Relaxed structures: FrKF2

Biaxial strain was applied to FrKF2 in the (0001) plane. Positive strain is tensile. Indices refer to the conventional cell of the ordered crystal (R-3m). The atoms and the rest of the lattice relaxed, so that the only stress is the imposed one.

FrKF2 (R-3m), relaxed in r2SCAN+SOC:
{"group": "R-3m", "cell": {"a": 4.053, "c": 19.983}, "sites": [["F", "6c", 0, 0, 0.2376], ["Fr", "3a", 0, 0, 0], ["K", "3b", 0, 0, 0.5]]}

FrKF2 (R-3m), -1.2% biaxial strain in the (0001) plane, relaxed in r2SCAN:
{"group": "R-3m", "cell": {"a": 4.008, "c": 20.239}, "sites": [["F", "6c", 0, 0, 0.2377], ["Fr", "3a", 0, 0, 0], ["K", "3b", 0, 0, 0.5]]}

FrKF2 (R-3m), -1.2% biaxial strain in the (0001) plane, relaxed in PBEsol:
{"group": "R-3m", "cell": {"a": 3.968, "c": 20.22}, "sites": [["F", "6c", 0, 0, 0.2386], ["Fr", "3a", 0, 0, 0], ["K", "3b", 0, 0, 0.5]]}

FrKF2 (R-3m), -1.2% biaxial strain in the (0001) plane, relaxed in r2SCAN+SOC:
{"group": "R-3m", "cell": {"a": 4.003, "c": 20.242}, "sites": [["F", "6c", 0, 0, 0.2377], ["Fr", "3a", 0, 0, 0], ["K", "3b", 0, 0, 0.5]]}

FrKF2 (R-3m), -2.4% biaxial strain in the (0001) plane, relaxed in r2SCAN:
{"group": "R-3m", "cell": {"a": 3.959, "c": 20.481}, "sites": [["F", "6c", 0, 0, 0.2378], ["Fr", "3a", 0, 0, 0], ["K", "3b", 0, 0, 0.5]]}

FrKF2 (R-3m), -2.4% biaxial strain in the (0001) plane, relaxed in PBEsol:
{"group": "R-3m", "cell": {"a": 3.92, "c": 20.441}, "sites": [["F", "6c", 0, 0, 0.2386], ["Fr", "3a", 0, 0, 0], ["K", "3b", 0, 0, 0.5]]}

FrKF2 (R-3m), -2.4% biaxial strain in the (0001) plane, relaxed in r2SCAN+SOC:
{"group": "R-3m", "cell": {"a": 3.955, "c": 20.484}, "sites": [["F", "6c", 0, 0, 0.2378], ["Fr", "3a", 0, 0, 0], ["K", "3b", 0, 0, 0.5]]}

FrKF2 (R-3m), -3.6% biaxial strain in the (0001) plane, relaxed in r2SCAN:
{"group": "R-3m", "cell": {"a": 3.91, "c": 20.717}, "sites": [["F", "6c", 0, 0, 0.2379], ["Fr", "3a", 0, 0, 0], ["K", "3b", 0, 0, 0.5]]}

FrKF2 (R-3m), -3.6% biaxial strain in the (0001) plane, relaxed in PBEsol:
{"group": "R-3m", "cell": {"a": 3.872, "c": 20.661}, "sites": [["F", "6c", 0, 0, 0.2387], ["Fr", "3a", 0, 0, 0], ["K", "3b", 0, 0, 0.5]]}

FrKF2 (R-3m), -3.6% biaxial strain in the (0001) plane, relaxed in r2SCAN+SOC:
{"group": "R-3m", "cell": {"a": 3.906, "c": 20.72}, "sites": [["F", "6c", 0, 0, 0.2379], ["Fr", "3a", 0, 0, 0], ["K", "3b", 0, 0, 0.5]]}

FrKF2 (R-3m), -3.6% biaxial strain in the (0001) plane, other dimensions held, relaxed in r2SCAN:
{"group": "R-3m", "cell": {"a": 3.91, "c": 20.015}, "sites": [["F", "6c", 0, 0, 0.237], ["Fr", "3a", 0, 0, 0], ["K", "3b", 0, 0, 0.5]]}

FrKF2 (R-3m), -3.6% biaxial strain in the (0001) plane, other dimensions held, relaxed in PBEsol:
{"group": "R-3m", "cell": {"a": 3.872, "c": 19.994}, "sites": [["F", "6c", 0, 0, 0.2379], ["Fr", "3a", 0, 0, 0], ["K", "3b", 0, 0, 0.5]]}

FrKF2 (R-3m), -3.6% biaxial strain in the (0001) plane, other dimensions held, relaxed in r2SCAN+SOC:
{"group": "R-3m", "cell": {"a": 3.906, "c": 19.999}, "sites": [["F", "6c", 0, 0, 0.237], ["Fr", "3a", 0, 0, 0], ["K", "3b", 0, 0, 0.5]]}
